Relaxed structures: Fm-3m ZrN(100) on Pmmn Cu3Al(001)

8 cells of ZrN(100) on 4 of Cu3Al(001), with [01-1] along [110]; the film is strained by +3.6% and −2.1% in the plane and +0.0% along its normal. The learned potential PET-MAD placed the film on the substrate, for up to three pairs of terminations. DFT then relaxed up to 6 Å on each side of the interface, with the rest of the substrate held and the rest of the film rigid, and the same atoms of each slab alone.

The strained slab of Fm-3m ZrN(100) alone (48 N and 48 Zr atoms), relaxed in r2SCAN+rVV10:
96
Lattice="4.1751 5.0961 0 -8.3503 10.1922 0 0 0 25.6" pbc="T T F"
N -1.055 1.298 7.037
N 1.033 3.846 7.038
N -1.576 5.757 7.038
N -4.186 7.668 7.037
N 0.511 8.305 7.038
N -6.795 9.579 7.038
N -2.098 10.216 7.038
N -4.708 12.127 7.038
Zr 1.294 1.617 7.209
Zr -1.316 3.528 7.209
Zr 3.382 4.165 7.209
Zr -3.925 5.439 7.209
Zr 0.772 6.076 7.209
Zr -1.837 7.987 7.209
Zr -4.447 9.898 7.209
Zr -2.359 12.446 7.209
Zr -1.054 1.298 9.399
N 1.294 1.617 9.356
N -1.315 3.528 9.356
Zr 1.034 3.847 9.399
N 3.382 4.165 9.356
N -3.925 5.439 9.356
Zr -1.576 5.758 9.399
N 0.772 6.076 9.356
Zr -4.185 7.669 9.399
N -1.837 7.987 9.356
Zr 0.511 8.306 9.399
Zr -6.795 9.58 9.399
N -4.447 9.898 9.356
Zr -2.099 10.217 9.399
Zr -4.707 12.128 9.399
N -2.359 12.446 9.356
N -1.054 1.298 11.655
Zr 1.294 1.617 11.655
Zr -1.315 3.528 11.655
N 1.034 3.846 11.655
Zr 3.382 4.165 11.655
Zr -3.924 5.439 11.655
N -1.576 5.758 11.655
Zr 0.773 6.076 11.655
N -4.185 7.668 11.655
Zr -1.837 7.987 11.655
N 0.512 8.306 11.655
N -6.795 9.579 11.655
Zr -4.446 9.898 11.655
N -2.098 10.216 11.655
N -4.707 12.128 11.655
Zr -2.359 12.446 11.655
Zr -1.054 1.298 13.946
N 1.294 1.617 13.946
N -1.315 3.528 13.946
Zr 1.034 3.846 13.946
N 3.382 4.165 13.946
N -3.924 5.439 13.946
Zr -1.576 5.758 13.946
N 0.773 6.076 13.946
Zr -4.185 7.668 13.946
N -1.837 7.987 13.946
Zr 0.512 8.306 13.946
Zr -6.795 9.579 13.946
N -4.446 9.898 13.946
Zr -2.098 10.216 13.946
Zr -4.707 12.128 13.946
N -2.359 12.446 13.946
Zr 1.294 1.616 16.218
Zr -1.316 3.527 16.218
Zr 3.381 4.164 16.218
Zr -3.925 5.438 16.218
Zr 0.772 6.075 16.218
Zr -1.837 7.986 16.218
Zr -4.447 9.897 16.218
Zr -2.359 12.445 16.218
N -1.054 1.297 16.25
N 1.034 3.845 16.25
N -1.575 5.756 16.25
N -4.185 7.667 16.25
N 0.512 8.304 16.25
N -6.794 9.578 16.25
N -2.097 10.215 16.25
N -4.707 12.126 16.25
Zr -1.055 1.298 18.397
Zr 1.033 3.846 18.397
Zr -1.577 5.757 18.397
Zr -4.186 7.668 18.397
Zr 0.511 8.305 18.397
Zr -6.795 9.579 18.397
Zr -2.098 10.216 18.397
Zr -4.708 12.127 18.397
N 1.296 1.616 18.594
N -1.314 3.527 18.594
N 3.383 4.164 18.594
N -3.923 5.439 18.594
N 0.774 6.075 18.594
N -1.836 7.986 18.594
N -4.445 9.898 18.594
N -2.358 12.446 18.594

The interface (24 Al, 72 Cu, 48 N and 48 Zr atoms), relaxed in r2SCAN+rVV10:
192
Lattice="4.1751 5.0961 0 -8.3503 10.1922 0 0 0 40.32" pbc="T T F"
Cu -2.086 2.545 7.405
Al -2.088 5.094 7.359
Al 2.087 5.094 7.359
Cu -6.261 7.642 7.405
Cu -2.086 7.642 7.405
Al -6.263 10.19 7.359
Al -2.088 10.19 7.359
Cu -6.261 12.738 7.405
Cu 0 1.275 8.005
Cu 0.001 3.814 8.005
Cu -4.175 6.371 8.005
Cu 0 6.371 8.005
Cu -4.174 8.91 8.005
Cu 0.001 8.91 8.005
Cu -4.175 11.467 8.005
Cu -4.174 14.006 8.005
Cu -2.087 3.821 9.551
Cu 2.088 3.821 9.551
Cu -2.089 6.369 9.551
Cu 2.086 6.369 9.551
Cu -6.262 8.917 9.551
Cu -2.087 8.917 9.551
Cu -6.264 11.465 9.551
Cu -2.089 11.465 9.551
Cu 0 5.095 10.237
Cu 4.175 5.095 10.237
Cu -4.176 10.191 10.237
Cu 0 10.191 10.237
Al 0 2.548 10.26
Al -4.176 7.644 10.26
Al -0.001 7.644 10.26
Al -4.176 12.74 10.26
Cu 2.088 2.546 11.742
Al -2.088 5.096 11.745
Al 2.087 5.096 11.745
Cu -2.087 7.643 11.742
Cu 2.088 7.643 11.742
Al -6.263 10.192 11.745
Al -2.088 10.192 11.745
Cu -2.087 12.739 11.742
Cu 0 1.27 12.476
Cu 0 3.826 12.476
Cu -4.175 6.366 12.476
Cu 0 6.366 12.476
Cu -4.175 8.922 12.476
Cu 0 8.922 12.476
Cu -4.175 11.462 12.476
Cu -4.175 14.019 12.476
Cu -2.088 3.818 13.926
Cu 2.088 3.818 13.926
Cu -2.088 6.374 13.926
Cu 2.088 6.374 13.926
Cu -6.263 8.914 13.926
Cu -2.088 8.914 13.926
Cu -6.263 11.47 13.926
Cu -2.088 11.47 13.926
Al 0 2.549 14.641
Cu -4.168 5.091 14.678
Cu 0.013 5.101 14.688
Cu 4.162 5.091 14.688
Al -4.176 7.644 14.658
Al -0.011 7.652 14.667
Cu -4.183 10.197 14.678
Al -4.165 12.733 14.667
Cu 2.096 2.558 16.163
Al -2.085 5.072 16.219
Cu -2.107 7.637 16.195
Cu 2.076 7.635 16.163
Cu -6.245 7.652 16.195
Al -6.269 10.217 16.222
Al -2.089 10.193 16.196
Al 2.086 5.096 16.28
Cu -0.005 1.336 16.837
Cu 0.003 3.762 16.838
Cu -4.202 6.34 16.847
Cu -4.151 8.948 16.847
Cu -0.016 6.405 16.867
Cu 0.018 8.871 16.907
Cu -4.196 11.514 16.907
Cu -4.163 13.979 16.868
Cu -2.143 6.335 18.429
Cu -6.215 8.953 18.431
Cu -2.108 3.743 18.531
Cu 2.118 3.762 18.508
Cu 2.05 6.431 18.507
Cu -2.045 8.905 18.476
Cu -6.248 11.549 18.535
Cu -2.139 11.482 18.479
Cu -0.005 0.072 18.823
Cu -0.001 5.026 18.825
Al -4.179 7.645 18.911
Cu -4.178 10.234 18.981
Cu -0.005 10.151 18.983
Al -0.167 7.46 19.286
Al -4.018 12.93 19.296
Al -0.007 2.548 19.358
Zr 2.29 2.853 21.429
Zr -0.285 4.813 21.435
Zr -2.87 6.704 21.367
Zr 1.858 7.335 21.428
Zr -5.508 8.58 21.362
Zr -8.095 10.472 21.434
N -0.014 2.546 21.465
N -0.497 7.056 21.476
Zr -0.818 9.278 21.501
Zr -3.388 11.101 21.504
N -3.707 13.324 21.473
N -2.581 4.481 21.625
N 2.074 5.094 21.637
N -3.098 8.924 21.62
N -5.797 10.803 21.626
N -1.108 11.456 21.621
N 0.238 0.308 23.701
N 2.328 2.858 23.715
N -0.267 4.785 23.702
N -2.875 6.689 23.712
N 1.818 7.33 23.716
N -5.505 8.595 23.711
N -0.789 9.246 23.739
N -3.416 11.134 23.74
Zr -0.014 2.546 23.772
Zr -2.609 4.476 23.792
Zr 2.073 5.094 23.797
Zr -5.208 6.385 23.796
Zr -0.522 7.019 23.77
Zr -3.173 8.899 23.796
Zr -5.771 10.808 23.792
Zr -3.681 13.361 23.77
Zr 0.246 0.317 26.07
N -0.015 2.546 26.07
Zr 2.334 2.865 26.07
N -2.624 4.457 26.07
Zr -0.276 4.776 26.07
N 2.073 5.094 26.07
Zr -2.885 6.687 26.07
N -0.537 7.005 26.07
Zr 1.812 7.324 26.07
Zr -5.495 8.598 26.07
N -3.146 8.916 26.07
Zr -0.798 9.235 26.07
N -5.755 10.827 26.07
Zr -3.407 11.146 26.07
N -1.059 11.464 26.07
N -3.668 13.375 26.07
N 0.246 0.317 28.36
Zr -0.015 2.546 28.36
N 2.334 2.865 28.36
Zr -2.624 4.457 28.36
N -0.276 4.776 28.36
Zr 2.073 5.094 28.36
N -2.885 6.687 28.36
Zr -0.537 7.005 28.36
N 1.812 7.324 28.36
N -5.495 8.598 28.36
Zr -3.146 8.916 28.36
N -0.798 9.235 28.36
Zr -5.755 10.827 28.36
N -3.407 11.146 28.36
Zr -1.059 11.464 28.36
Zr -3.668 13.375 28.36
Zr 0.246 0.316 30.632
Zr 2.333 2.864 30.632
Zr -0.276 4.775 30.632
Zr -2.886 6.686 30.632
Zr 1.811 7.323 30.632
Zr -5.495 8.597 30.632
Zr -0.798 9.234 30.632
Zr -3.408 11.145 30.632
N -0.014 2.545 30.665
N -2.624 4.456 30.665
N 2.073 5.093 30.665
N -0.536 7.004 30.665
N -3.145 8.915 30.665
N -5.755 10.826 30.665
N -1.058 11.463 30.665
N -3.667 13.374 30.665
Zr -0.015 2.545 32.812
Zr -2.625 4.456 32.812
Zr 2.072 5.093 32.812
Zr -0.537 7.005 32.812
Zr -3.147 8.915 32.812
Zr -5.756 10.826 32.812
Zr -1.059 11.463 32.812
Zr -3.669 13.375 32.812
N 0.247 0.316 33.008
N 2.335 2.864 33.008
N -0.274 4.775 33.008
N -2.884 6.686 33.008
N 1.813 7.323 33.008
N -5.493 8.597 33.008
N -0.796 9.234 33.008
N -3.406 11.145 33.008
